Relaxed structures from a DFT study of a Si vacancy near the interface of Si4O5N2 on Si(001)

They can include metastable forms and reference structures, such as a clean host or a free molecule. Learned potentials proposed many of the starting structures, and made any amorphous part.

A periodic cell (H12N44O108Si307), relaxed in HSE06:
471
Lattice="11.5491 11.5491 0 -11.5491 11.5491 0 -0.5436 -0.5228 28.8671" pbc="T T T"
H 1.661 8.262 0.085
O -0.617 7.265 0.169
O -0.624 18.798 0.16
O -11.15 11.385 0.343
O -8.244 11.34 0.358
O 3.279 11.286 0.416
O 0.422 11.257 0.454
Si 10.306 11.426 0.532
Si -2.271 15.376 0.546
Si -2.263 3.817 0.589
O 5.108 6.078 0.649
Si -6.604 11.255 0.646
Si -1.224 11.384 0.56
O 5.129 17.552 0.639
Si 2.181 3.643 0.697
Si -6.966 7.524 0.69
Si 4.916 11.24 0.716
Si 2.155 15.15 0.714
Si 4.572 7.597 0.762
Si -6.401 14.852 0.832
Si 5.081 14.752 0.946
Si -2.046 7.444 1.02
Si -2.059 18.981 1
Si 2.284 19.16 1.05
Si -9.698 11.394 1.153
Si 2.334 7.792 1.318
Si 1.862 11.376 1.272
Si -2.028 13.337 1.794
Si 9.512 13.322 1.846
O -5.972 8.067 1.859
O 5.551 8.088 1.967
Si -1.925 9.559 2.013
Si -1.931 21.106 1.956
Si 1.816 5.625 2.094
Si -6.092 13.026 2.144
Si -6.091 16.796 2.057
Si 5.447 16.752 2.072
Si 1.781 17.11 2.059
Si -2.142 5.507 2.236
Si -2.16 17.048 2.218
Si 1.824 1.88 2.257
Si -5.982 9.659 2.299
Si 1.791 13.432 2.309
Si 5.603 9.685 2.373
Si 5.259 12.941 2.378
Si 1.847 21.004 2.405
Si 2.046 9.638 2.795
Si 7.493 13.237 3.298
Si -3.987 13.27 3.257
Si -0.223 1.871 3.428
Si -4.151 5.574 3.414
Si -3.895 9.634 3.404
Si 7.714 9.623 3.378
Si -0.278 13.459 3.394
Si -4.147 17.136 3.412
Si -0.158 17.125 3.445
Si -0.137 5.587 3.465
Si 3.629 17.081 3.53
Si -0.178 21.009 3.531
Si 3.681 5.608 3.552
Si -0.144 9.51 3.6
Si -7.866 13.298 3.652
Si -7.828 9.566 3.756
Si 3.365 13.088 3.997
Si 4.053 9.834 4.164
Si -4.034 7.586 4.703
Si 7.53 7.587 4.706
Si -4.057 15.19 4.737
Si 7.474 15.175 4.743
Si -0.164 7.526 4.845
Si 7.579 11.424 4.813
Si -3.955 11.483 4.81
Si -0.201 11.539 4.783
Si 11.356 11.457 4.787
Si -0.182 19.058 4.827
Si -0.181 3.716 4.873
Si 3.702 3.712 4.938
Si 3.791 7.575 4.911
Si -0.194 15.277 4.875
Si 3.706 19.05 4.884
Si 3.63 15.217 4.965
Si -7.902 11.457 5.058
Si 1.905 11.728 5.842
Si 5.485 11.133 5.917
Si -2.127 7.538 6.139
Si -2.126 19.079 6.145
Si -2.151 3.699 6.163
Si 1.743 3.715 6.241
Si -5.895 7.524 6.18
Si 5.702 7.481 6.228
Si 1.796 7.599 6.169
Si -5.88 11.412 6.218
Si 9.469 11.437 6.197
Si -2.071 11.478 6.204
Si -5.9 15.195 6.225
Si 5.606 15.168 6.2
Si -2.151 15.263 6.171
Si 1.746 19.113 6.193
Si -9.883 11.457 6.253
Si 1.705 15.316 6.281
Si 1.854 9.68 7.297
Si 5.501 13.13 7.383
Si -2.127 5.632 7.534
Si 5.657 9.43 7.53
Si -5.91 9.462 7.539
Si -2.077 9.5 7.489
Si 9.465 9.477 7.51
Si 1.732 13.353 7.535
Si 5.643 17.135 7.542
Si 1.724 21.05 7.535
Si 1.718 1.803 7.608
Si 1.767 5.677 7.563
Si -5.923 13.294 7.596
Si 9.435 13.335 7.559
Si -2.113 13.362 7.579
Si -5.874 17.121 7.581
Si -2.126 17.184 7.552
Si 1.734 17.239 7.609
Si 3.671 9.517 8.802
Si -0.08 9.579 8.756
Si 7.442 13.226 8.813
Si -0.198 1.789 8.945
Si -4.018 5.615 8.93
Si 3.708 5.633 8.911
Si -0.179 5.656 8.899
Si -7.88 9.499 8.86
Si -3.985 9.489 8.894
Si 7.563 9.49 8.898
Si -7.874 13.302 8.915
Si -0.173 13.321 8.908
Si 3.669 13.283 8.856
Si -0.2 17.202 8.941
Si 3.704 17.186 8.913
Si -0.175 21.043 8.901
Si -4.02 13.309 8.952
Si -3.998 17.167 8.969
Si -7.878 7.602 10.246
Si 3.658 7.619 10.209
Si -0.12 7.658 10.172
Si 3.667 11.381 10.245
Si 3.697 15.208 10.217
Si 7.483 15.171 10.185
Si -0.17 -0.15 10.302
Si -0.169 3.712 10.268
Si -4.009 7.578 10.255
Si 7.535 7.585 10.271
Si -7.882 11.382 10.276
Si -4.017 11.383 10.312
Si -0.154 11.397 10.27
Si 7.52 11.387 10.293
Si -7.862 15.227 10.253
Si -4.016 15.224 10.288
Si -0.152 15.238 10.261
Si -0.174 19.154 10.279
Si -2.135 3.627 11.546
Si 1.77 3.662 11.619
Si -2.046 7.637 11.553
Si 1.754 7.575 11.615
Si -5.953 7.668 11.594
Si 5.577 7.678 11.579
Si 5.565 11.392 11.637
Si -5.948 15.238 11.622
Si -2.085 15.183 11.599
Si 1.788 15.198 11.604
Si 5.602 15.225 11.591
Si 1.756 19.113 11.644
Si -2.088 19.168 11.625
Si -9.781 11.38 11.675
Si -5.976 11.392 11.653
Si -2.073 11.391 11.652
Si 1.775 11.38 11.655
Si 9.454 11.404 11.659
Si -2.057 5.622 12.756
Si -5.999 5.69 12.811
Si 5.536 5.709 12.819
Si -2.053 17.161 12.818
Si 1.757 5.601 12.929
Si 1.77 17.131 12.935
Si -2.102 1.772 13.026
Si 1.752 1.759 13.043
Si -2.088 9.494 13.045
Si -5.977 13.311 13.007
Si -2.087 13.304 13.036
Si 1.756 13.302 13.036
Si 5.57 13.311 12.993
Si -9.744 9.465 13.07
Si -5.926 9.526 13.1
Si 1.806 9.467 13.055
Si 5.616 9.532 13.092
Si 9.445 9.507 13.064
Si -4.01 5.787 13.986
Si -4.028 17.327 14.006
Si -0.22 5.439 14.202
Si -0.199 16.989 14.227
Si 3.695 5.681 14.281
Si 3.71 17.219 14.279
Si -0.183 1.715 14.416
Si -0.147 9.419 14.38
Si -4.054 13.276 14.362
Si -0.171 13.256 14.425
Si 7.488 13.283 14.356
Si -7.871 13.365 14.421
Si 3.681 13.364 14.413
Si -0.153 20.973 14.387
Si -7.832 9.461 14.512
Si 3.714 9.463 14.507
Si -3.98 9.628 14.493
Si 7.554 9.633 14.503
Si -4.202 3.877 15.246
Si -4.212 15.416 15.259
Si -0.126 7.355 15.503
Si -0.118 18.91 15.515
Si -4.005 7.541 15.552
Si -4.009 19.092 15.561
Si 3.61 3.817 15.721
Si 3.615 15.36 15.722
Si -0.266 3.624 15.802
Si -7.8 7.466 15.846
Si 3.744 7.472 15.849
Si -11.737 11.323 15.793
Si -0.183 11.313 15.797
Si -7.817 11.452 15.801
Si 3.733 11.455 15.798
Si -0.259 15.166 15.815
Si -3.925 11.539 16.043
Si 7.616 11.548 16.044
Si -2.482 3.862 16.729
Si -2.481 15.412 16.732
Si -2.061 7.074 16.759
Si -5.922 15.995 16.77
Si 5.633 16 16.759
Si -2.06 18.622 16.761
Si -5.751 6.799 16.92
Si 5.794 6.797 16.926
Si 1.695 6.874 16.899
Si 1.701 18.421 16.905
Si 1.702 4.373 17.041
Si -9.804 11.743 17.004
Si 1.748 11.741 17.008
H -9.822 13.243 16.997
H 1.723 13.241 16.998
Si 1.71 15.917 17.049
Si -5.976 11.513 17.299
Si 5.569 11.522 17.303
N -2.259 5.425 17.408
N -2.26 16.974 17.412
Si -1.87 11.511 17.47
Si 9.676 11.516 17.465
O -3.257 2.753 17.743
O -3.254 14.302 17.746
O 1.389 7.832 18.208
O -6.194 10.12 18.199
O 5.352 10.126 18.198
O 1.398 19.378 18.213
O -5.508 15.494 18.314
O 6.045 15.501 18.303
N -1.797 7.635 18.397
O -2.085 10.231 18.442
O 9.468 10.232 18.435
N -5.908 12.896 18.414
N 5.637 12.902 18.423
N -1.795 19.184 18.398
O -1.314 1.11 18.535
O 1.973 3.713 18.53
O -5.238 6.982 18.475
O 6.302 6.979 18.482
O -1.312 12.654 18.542
O 1.986 15.261 18.539
Si -4.651 14.142 18.583
Si 6.896 14.148 18.583
Si -1.86 6.013 18.942
Si -1.861 17.564 18.947
Si -9.707 11.503 19.342
Si 1.843 11.504 19.346
Si -2.166 8.94 19.41
Si -2.166 20.492 19.405
O -0.432 5.457 19.465
Si -7.124 9.949 19.543
Si 4.423 9.951 19.543
O -0.433 17.006 19.467
O -8.13 8.673 19.557
O 3.417 8.675 19.551
N -7.993 11.453 19.6
N 3.556 11.455 19.61
Si 1.811 8.373 19.665
Si 1.814 19.922 19.67
Si -7.015 12.877 19.78
Si 4.533 12.879 19.793
N 1.044 1.492 19.932
Si -4.411 7.072 19.87
N 1.043 13.041 19.938
Si -4.413 18.626 19.872
Si -0.679 1.315 20.034
Si 1.917 3.046 20.012
N -3.749 8.672 20.017
N 7.799 8.678 20.007
N -10.358 9.99 20.029
N 1.19 9.991 20.029
Si -0.68 12.861 20.042
Si 1.918 14.595 20.022
N -3.069 5.935 20.126
O -4.142 13.849 20.082
O 7.401 13.865 20.085
N -3.07 17.492 20.131
N -8.075 14.076 20.561
N 3.473 14.074 20.579
O 1.352 7.109 20.663
O -1.167 9.026 20.738
O 1.352 18.659 20.668
O -1.17 20.578 20.735
Si 0.436 5.714 20.814
O -6.141 9.714 20.801
O 5.409 9.715 20.799
O -3.995 11.241 20.843
O 7.553 11.252 20.82
Si 0.435 17.264 20.817
O -1.397 2.48 20.91
H -5.42 6.846 20.908
H 6.129 6.858 20.915
O -0.92 11.534 20.92
O 10.626 11.535 20.91
O -1.401 14.026 20.917
O 1.319 4.306 20.953
O 1.315 15.854 20.959
Si -4.542 9.738 21.08
Si 7.01 9.748 21.068
Si -0.084 10.181 21.173
Si -4.508 12.737 21.226
Si 7.044 12.744 21.224
Si -0.087 21.733 21.167
N -6.188 12.72 21.326
N 5.365 12.722 21.338
Si -2.54 5.653 21.732
Si -2.545 17.211 21.739
N -0.804 5.888 22.036
N -0.806 17.441 22.037
H -8.652 12.069 22.077
H 2.905 12.062 22.094
Si -7.675 13.16 22.064
Si 3.879 13.157 22.082
O -2.904 4.157 22.215
O -2.908 15.711 22.216
Si -2.293 2.669 22.271
Si -2.302 14.221 22.275
O 7.985 13.217 22.446
O -3.576 13.224 22.45
O -3.474 6.681 22.566
O -4.27 9.244 22.611
O 7.298 9.264 22.599
O -3.487 18.239 22.571
O -10.988 10.343 22.657
O 0.571 10.335 22.662
Si -4.345 7.796 23.334
Si 7.201 7.822 23.331
O -5.925 7.391 23.404
O 5.61 7.458 23.405
O -1.396 2.44 23.586
O -7.595 13.58 23.64
O -1.41 13.986 23.593
H 1.296 4.819 23.732
Si -0.612 6.177 23.73
O 3.96 13.573 23.66
H 1.246 16.29 23.733
Si -0.602 17.719 23.73
O -0.779 7.759 24.083
O -0.763 19.3 24.093
Si -10.536 10.872 24.152
Si 1.016 10.867 24.158
N 0.836 5.488 24.333
N 0.841 17.004 24.322
H -4.505 4.363 24.405
O -8.319 8.055 24.377
O 3.21 8.089 24.4
O -9.038 11.486 24.37
O 2.51 11.486 24.391
H -4.496 15.937 24.361
O -1.926 5.546 24.467
O -1.926 17.101 24.455
O 0.038 0.525 24.594
O 0.035 12.071 24.584
Si -6.839 7.484 24.737
Si 4.696 7.53 24.74
Si -1.055 1.649 24.949
N -3.738 7.742 24.938
Si -7.963 12.586 24.916
Si 3.582 12.586 24.942
N -3.746 19.313 24.935
Si -1.054 13.194 24.952
N 0.876 9.475 25.145
N 0.883 21.022 25.13
N -4.448 4.933 25.236
N -4.454 16.515 25.187
Si -3.183 6.086 25.341
Si -3.184 17.653 25.321
O -6.934 6.012 25.447
O 4.6 6.043 25.412
Si -0.65 8.753 25.361
O -6.638 11.811 25.435
Si -0.644 20.303 25.367
O -1.772 9.902 25.466
O 9.78 9.903 25.481
O 4.903 11.819 25.481
Si -9.358 8.478 25.568
Si 2.181 8.49 25.607
O 9.22 12.46 25.625
O -2.315 12.459 25.656
N -6.176 8.617 25.852
N 5.357 8.635 25.885
O -0.492 2.737 25.994
Si 1.322 5.548 25.988
O -0.479 14.287 25.985
Si 1.332 17.077 25.977
Si -4.496 8.832 26.061
Si 7.042 8.842 26.069
N -4.271 10.557 26.076
N 7.26 10.564 26.081
O -8.506 13.505 26.134
O 3.037 13.509 26.155
Si -5.82 16.706 26.197
O 1.793 18.603 26.234
Si -5.811 5.127 26.254
O 1.797 7.065 26.287
Si -2.635 11.006 26.296
Si 8.897 11.016 26.282
O 2.448 4.459 26.386
O 2.458 16.004 26.43
O -0.66 7.903 26.73
O -8.601 9.349 26.686
O 2.939 9.364 26.722
Si -5.629 11.467 26.677
Si 5.913 11.471 26.721
O -0.654 19.45 26.734
N -6.47 15.236 26.81
N 5.079 15.219 26.91
N -2.686 17.722 26.94
N -0.03 5.235 27.012
N -2.686 6.171 26.96
Si -8.163 14.846 27.015
N -0.019 16.777 27.004
Si 3.382 14.829 27.068
Si -7.103 9.091 27.205
Si 4.436 9.116 27.245
O -5.093 12.853 27.326
Si -0.445 3.598 27.355
Si -1.096 6.507 27.433
O 6.47 12.847 27.374
Si -0.42 15.139 27.35
Si -1.094 18.045 27.422
O -5.243 6.022 27.492
O -5.255 17.584 27.45
O -4.101 8.382 27.576
O 7.452 8.383 27.576
N -6.465 10.537 27.901
O -2.256 10.979 27.878
O 9.232 11.021 27.87
Si -5.51 14.306 27.946
Si -3.911 6.806 27.98
N 5.07 10.559 27.959
Si 6.017 14.262 28.05
Si -3.918 18.349 27.959
O -1.791 3.519 28.216
O -1.751 15.096 28.225
O 0.635 2.893 28.311
O -7.173 7.884 28.259
O 4.384 7.93 28.323
O 0.645 14.395 28.298
O -4.181 15.006 28.532
H 1.221 18.858 28.559
O -4.224 3.436 28.655
N -8.4 14.572 28.732
N 3.134 14.521 28.78

A periodic cell (H12N44O108Si307, charge -1, net moment 1 μB), relaxed in HSE06:
471
Lattice="11.5491 11.5491 0 -11.5491 11.5491 0 -0.5436 -0.5228 28.8671" pbc="T T T"
O -0.661 7.257 0.158
O -0.643 18.838 0.175
O -11.167 11.347 0.336
O -8.254 11.328 0.353
O 3.273 11.289 0.433
O 0.422 11.188 0.499
Si 10.29 11.419 0.531
Si -2.246 3.828 0.579
Si -6.612 11.294 0.647
Si -1.219 11.352 0.577
Si -2.231 15.365 0.586
O 5.156 17.623 0.607
Si 2.192 3.596 0.664
Si -6.988 7.572 0.676
Si 4.91 11.328 0.726
Si 2.212 15.083 0.658
Si 5.218 14.915 0.809
O 5.38 6.377 0.902
Si -6.352 14.968 0.863
Si -2.097 7.419 1.002
Si 4.487 7.725 0.951
Si -2.079 18.983 1.028
Si 2.19 7.638 1.133
Si -9.712 11.356 1.146
Si 2.264 19.128 1.052
Si 1.873 11.232 1.331
O -5.993 8.117 1.84
Si -1.957 13.315 1.835
Si 9.571 13.337 1.836
Si 1.765 5.527 2.043
Si -2.015 9.533 1.988
Si 9.51 9.577 1.973
Si 5.474 16.83 2.048
Si 1.798 17.05 2.04
Si -6.061 13.086 2.119
Si 5.528 13.118 2.114
Si -2.181 5.498 2.24
Si -9.699 13.392 2.235
Si -6.067 16.872 2.174
Si -2.171 17.045 2.248
Si -6.027 9.696 2.319
Si 1.871 13.356 2.256
O 4.982 8.393 2.367
Si 1.794 20.971 2.399
Si 5.315 9.977 2.655
Si 1.982 9.325 2.756
Si -3.952 13.272 3.266
Si 7.608 13.269 3.281
Si -0.179 1.861 3.421
Si -0.166 5.549 3.45
Si -4.161 5.605 3.435
Si -3.941 9.641 3.41
Si 7.567 9.663 3.411
Si -0.165 13.392 3.428
Si -0.144 17.09 3.441
Si -0.208 9.411 3.51
Si -4.126 17.139 3.502
Si 3.65 17.087 3.515
Si -0.24 21 3.524
Si 3.591 5.602 3.563
Si 3.757 13.24 3.627
Si -7.842 13.283 3.634
Si -7.878 9.554 3.755
Si 3.925 11.083 4.541
Si -4.07 7.605 4.723
Si 7.456 7.627 4.729
Si 3.506 7.71 4.686
Si 7.503 15.195 4.745
Si -0.237 7.482 4.839
Si -0.14 11.4 4.759
Si 11.395 11.444 4.785
Si -3.933 11.482 4.819
Si 7.655 11.481 4.842
Si -4.035 15.172 4.774
Si -0.216 19.037 4.815
Si -0.173 3.693 4.875
Si 3.688 3.693 4.921
Si -0.16 15.233 4.869
Si 3.714 15.2 4.915
Si 3.683 19.043 4.88
Si -7.882 11.448 5.049
Si 1.905 11.247 5.956
Si 5.489 7.595 6.06
Si 5.665 11.393 6.112
Si -2.167 19.081 6.139
Si -2.133 3.692 6.174
Si 1.746 3.661 6.246
Si -5.926 7.545 6.19
Si -2.171 7.516 6.152
Si 1.709 7.489 6.173
Si -5.864 11.424 6.216
Si -2.023 11.434 6.181
Si 9.532 11.445 6.208
Si -5.914 15.226 6.218
Si -2.116 15.229 6.181
Si 1.768 15.188 6.225
Si 5.649 15.21 6.218
Si 1.72 19.057 6.184
Si -9.854 11.42 6.251
Si 1.83 13.171 7.434
Si 5.615 5.674 7.488
Si 1.733 9.45 7.464
Si -5.926 9.478 7.546
Si -2.099 9.473 7.501
Si 5.612 9.474 7.486
Si 9.456 9.473 7.51
Si 5.618 13.267 7.533
Si -2.135 17.172 7.536
Si 1.717 21.004 7.527
Si 1.73 1.76 7.615
Si -2.135 5.617 7.552
Si 1.74 5.606 7.574
Si -5.914 13.314 7.588
Si -2.066 13.316 7.569
Si 9.468 13.336 7.58
Si 1.747 17.141 7.566
Si 5.647 17.163 7.552
Si 3.657 9.484 8.824
Si -0.192 5.619 8.922
Si 3.7 5.626 8.894
Si -7.895 9.486 8.863
Si -4.003 9.484 8.9
Si -0.162 9.489 8.855
Si 7.524 9.475 8.871
Si -7.86 13.29 8.916
Si -3.996 13.299 8.931
Si -0.092 13.252 8.852
Si 3.69 13.266 8.871
Si 7.524 13.275 8.906
Si -4.045 17.185 8.906
Si -0.191 17.161 8.909
Si 3.696 17.167 8.907
Si -0.182 21.021 8.897
Si -0.175 1.771 8.963
Si -4.02 5.615 8.95
Si -7.883 7.585 10.242
Si -0.155 7.592 10.238
Si 3.668 7.594 10.225
Si -7.854 15.222 10.244
Si -4.024 15.233 10.242
Si -0.131 15.185 10.216
Si 3.685 15.194 10.223
Si -0.168 3.689 10.293
Si -4.011 7.575 10.27
Si 7.532 7.576 10.252
Si -11.719 11.374 10.306
Si -7.885 11.37 10.278
Si -4.019 11.383 10.31
Si -0.155 11.371 10.281
Si 3.666 11.359 10.253
Si 7.521 11.368 10.295
Si 7.516 15.2 10.25
Si -0.163 19.118 10.258
Si -2.115 3.628 11.596
Si 1.783 3.656 11.623
Si -2.069 7.608 11.601
Si 1.758 7.559 11.63
Si -5.96 7.652 11.596
Si 5.587 7.654 11.585
Si 5.566 11.375 11.641
Si -5.939 15.225 11.608
Si -2.081 15.166 11.55
Si 1.78 15.191 11.605
Si 5.595 15.211 11.601
Si -2.083 19.145 11.602
Si 1.754 19.1 11.642
Si -9.782 11.37 11.68
Si -5.977 11.381 11.653
Si -2.077 11.389 11.656
Si 1.775 11.366 11.663
Si 9.453 11.379 11.663
Si -2.057 5.608 12.809
Si -6.007 5.677 12.818
Si 5.55 5.688 12.821
Si -2.043 17.137 12.792
Si 1.767 5.589 12.942
Si 1.764 17.122 12.937
Si -2.105 1.748 13.038
Si -9.797 13.301 13.045
Si -5.978 13.304 13.002
Si -2.096 13.306 13.025
Si 1.753 13.294 13.036
Si 5.565 13.294 12.999
Si -9.744 9.452 13.071
Si -5.928 9.516 13.1
Si -2.09 9.492 13.055
Si 1.809 9.456 13.063
Si 5.62 9.514 13.094
Si 9.451 9.481 13.058
Si -4.025 5.767 14.005
Si -4.011 17.305 13.998
Si -0.205 5.438 14.225
Si -0.205 16.982 14.225
Si 3.707 5.67 14.285
Si 3.702 17.21 14.283
Si -0.182 1.706 14.423
Si -0.146 9.418 14.386
Si -4.056 13.271 14.36
Si -0.178 13.258 14.418
Si 7.483 13.267 14.364
Si -7.87 13.359 14.42
Si 3.675 13.354 14.419
Si -0.152 20.96 14.388
Si -7.832 9.453 14.514
Si 3.718 9.453 14.511
Si -3.984 9.622 14.498
Si 7.56 9.614 14.499
Si -4.212 3.859 15.26
Si -4.211 15.406 15.263
Si -0.118 7.359 15.515
Si -0.121 18.9 15.519
Si -4.009 7.534 15.558
Si -4.003 19.073 15.554
Si 3.609 3.809 15.724
Si 3.61 15.352 15.727
Si -0.263 3.616 15.813
Si -7.804 7.46 15.848
Si -11.735 11.311 15.794
Si -0.184 11.318 15.795
Si -7.816 11.447 15.802
Si 3.731 11.444 15.804
Si -0.264 15.163 15.815
Si 3.749 7.464 15.852
Si -3.928 11.536 16.046
Si 7.617 11.53 16.045
Si -2.482 3.86 16.732
Si -2.484 15.406 16.74
Si -2.059 7.073 16.759
Si -5.925 15.991 16.767
Si 5.626 15.992 16.768
Si -2.061 18.615 16.768
Si -5.755 6.793 16.924
Si 5.797 6.791 16.924
Si 1.7 6.876 16.91
Si 1.699 18.418 16.909
Si 1.704 4.371 17.047
Si -9.804 11.737 17.007
Si 1.746 11.736 17.012
H -9.825 13.237 17
H 1.73 13.236 17.009
Si 1.703 15.915 17.049
Si -5.978 11.513 17.304
Si 5.571 11.513 17.304
N -2.259 5.424 17.409
N -2.266 16.968 17.422
Si -1.868 11.514 17.467
Si 9.677 11.509 17.463
O -3.255 2.753 17.75
O -3.259 14.298 17.756
O 1.401 7.84 18.216
O -6.201 10.12 18.203
O 5.356 10.124 18.211
O 1.398 19.377 18.218
O -5.515 15.497 18.314
O 6.039 15.499 18.315
N -1.79 7.636 18.396
O -2.069 10.232 18.44
O 9.471 10.23 18.441
N -5.911 12.894 18.424
N 5.638 12.9 18.417
N -1.801 19.181 18.405
O -1.313 1.109 18.529
O 1.98 3.713 18.536
O -5.244 6.98 18.479
O 6.308 6.98 18.48
O -1.313 12.658 18.542
O 1.974 15.264 18.542
Si -4.658 14.146 18.588
Si 6.895 14.147 18.582
Si -1.856 6.014 18.942
Si -1.87 17.561 18.956
Si -9.709 11.502 19.345
Si -2.158 8.942 19.407
Si 1.84 11.504 19.353
Si -2.167 20.491 19.411
O -0.427 5.458 19.462
Si -7.127 9.949 19.549
O -0.442 17.004 19.476
O -8.134 8.675 19.57
O 3.422 8.678 19.569
Si 4.427 9.955 19.555
N -7.996 11.452 19.61
N 3.555 11.457 19.609
Si 1.816 8.377 19.676
Si 1.809 19.922 19.676
Si -7.018 12.875 19.79
Si 4.532 12.882 19.784
N 1.04 1.493 19.935
Si -4.409 7.08 19.868
N 1.04 13.043 19.944
Si -4.418 18.631 19.876
Si -0.684 1.319 20.029
Si 1.916 3.046 20.017
N -3.747 8.682 20.003
N 7.796 8.681 20.015
N -10.363 9.992 20.035
N 1.193 9.993 20.049
Si -0.684 12.864 20.043
Si 1.913 14.598 20.023
N -3.065 5.945 20.125
O -4.159 13.876 20.094
O 7.401 13.864 20.084
N -3.079 17.495 20.142
N -8.077 14.075 20.57
N 3.472 14.078 20.57
O 1.36 7.109 20.667
O -1.167 9.029 20.741
O 1.345 18.659 20.673
O -1.173 20.583 20.743
Si 0.441 5.716 20.812
O -6.134 9.718 20.802
O 5.413 9.723 20.813
O -3.997 11.262 20.809
O 7.557 11.255 20.828
Si 0.427 17.265 20.824
O -1.405 2.487 20.9
H -5.414 6.858 20.911
H 6.119 6.866 20.916
O -0.924 11.537 20.922
O 10.616 11.541 20.904
O -1.409 14.03 20.915
O 1.316 4.305 20.956
O 1.309 15.856 20.964
Si -4.532 9.756 21.062
Si 7.014 9.752 21.079
Si -0.089 10.185 21.185
Si -4.513 12.748 21.225
Si 7.042 12.747 21.223
Si -0.093 21.743 21.172
N -6.191 12.719 21.337
N 5.363 12.723 21.327
Si -2.536 5.672 21.733
Si -2.555 17.218 21.752
N -0.799 5.904 22.027
N -0.815 17.45 22.041
H -8.653 12.072 22.09
H 2.901 12.068 22.084
Si -7.677 13.164 22.075
Si 3.878 13.16 22.07
O -2.904 4.174 22.211
O -2.911 15.715 22.227
Si -2.3 2.682 22.261
Si -2.305 14.224 22.276
O 7.976 13.234 22.445
O -3.578 13.224 22.451
O -3.47 6.71 22.557
O -4.231 9.284 22.593
O 7.313 9.274 22.609
O -3.498 18.246 22.585
O 0.546 10.347 22.684
O -10.995 10.375 22.661
Si -4.331 7.839 23.32
O -5.921 7.473 23.369
O 5.613 7.505 23.442
Si 7.207 7.839 23.356
O -1.4 2.446 23.572
O -7.598 13.591 23.649
O 3.969 13.575 23.644
O -1.409 13.981 23.588
H 1.234 4.744 23.738
Si -0.591 6.197 23.718
H 1.237 16.314 23.739
Si -0.61 17.742 23.732
O -0.736 7.778 24.082
O -0.774 19.324 24.084
Si -10.548 10.899 24.16
Si 1.009 10.885 24.175
H -4.478 4.404 24.317
N 0.849 5.483 24.31
O -8.327 8.118 24.348
N 0.836 17.037 24.32
O -1.915 5.576 24.439
O 3.231 8.146 24.424
O -9.05 11.511 24.384
O 2.509 11.495 24.374
H -4.484 15.947 24.362
O -1.926 17.119 24.465
O 0.027 0.551 24.61
O 0.045 12.1 24.615
Si -6.845 7.548 24.697
Si 4.699 7.551 24.779
Si -1.087 1.661 24.947
N -3.732 7.775 24.923
Si -7.961 12.598 24.93
Si 3.583 12.592 24.925
Si -1.065 13.212 24.964
N -3.744 19.323 24.961
N -4.448 4.981 25.144
N 0.865 21.046 25.129
N 0.889 9.502 25.177
N -4.452 16.528 25.185
Si -3.176 6.114 25.306
Si -3.181 17.661 25.34
O 4.594 6.046 25.405
O -6.947 6.058 25.36
Si -0.635 8.762 25.373
O -6.63 11.82 25.431
Si -0.657 20.318 25.366
O -1.762 9.909 25.471
O 9.768 9.917 25.481
O 4.886 11.8 25.467
Si -9.362 8.517 25.552
Si 2.193 8.511 25.632
O 9.186 12.462 25.603
O -2.319 12.462 25.66
N -6.179 8.65 25.839
O -0.569 2.764 25.994
Si 1.335 5.547 25.967
N 5.353 8.6 25.978
O -0.543 14.336 25.987
Si 1.338 17.114 25.972
Si -5.82 5.167 26.147
Si 7.04 8.837 26.11
Si -4.496 8.85 26.059
N -4.264 10.573 26.091
N 7.243 10.557 26.087
O 3.034 13.531 26.119
O 1.794 7.066 26.245
O -8.486 13.513 26.157
Si -5.819 16.717 26.191
O 1.804 18.64 26.22
Si -2.624 11.01 26.31
Si 8.877 11.023 26.28
O 2.47 4.466 26.361
O 2.474 16.038 26.38
O -0.663 7.895 26.728
O -8.603 9.401 26.656
Si -5.627 11.485 26.684
Si 5.899 11.48 26.715
O -0.666 19.456 26.727
O 2.941 9.31 26.806
N -6.45 15.249 26.814
N 5.098 15.246 26.77
N -2.687 6.16 26.928
N -0.006 5.239 27.005
Si -8.144 14.867 27.025
Si 3.405 14.861 27.006
N -0.001 16.807 27.017
N -2.687 17.71 26.961
Si -7.113 9.128 27.19
Si 4.446 9.12 27.338
O -5.11 12.869 27.343
O 6.466 12.877 27.302
Si -0.39 3.599 27.36
O -5.26 6.044 27.401
Si -1.1 6.494 27.426
Si -0.387 15.163 27.361
O -5.266 17.602 27.444
Si -1.097 18.06 27.441
O -4.097 8.376 27.562
O 7.484 8.382 27.606
Si -3.926 6.788 27.943
N -6.469 10.559 27.902
O -2.232 10.985 27.886
O 9.221 11.042 27.865
Si 6.085 14.342 27.915
N 5.069 10.598 27.974
Si -5.477 14.336 27.962
Si -3.924 18.339 27.983
O 0.753 2.83 28.189
O -7.207 7.921 28.237
O 0.739 14.383 28.2
O -1.641 15.14 28.344
O -1.629 3.581 28.36
O -4.088 3.442 28.456
O -4.093 14.975 28.49
O 4.451 8.085 28.565
H 1.208 18.834 28.559
H 1.123 7.458 28.667
N 3.202 14.566 28.721
N -8.351 14.65 28.752
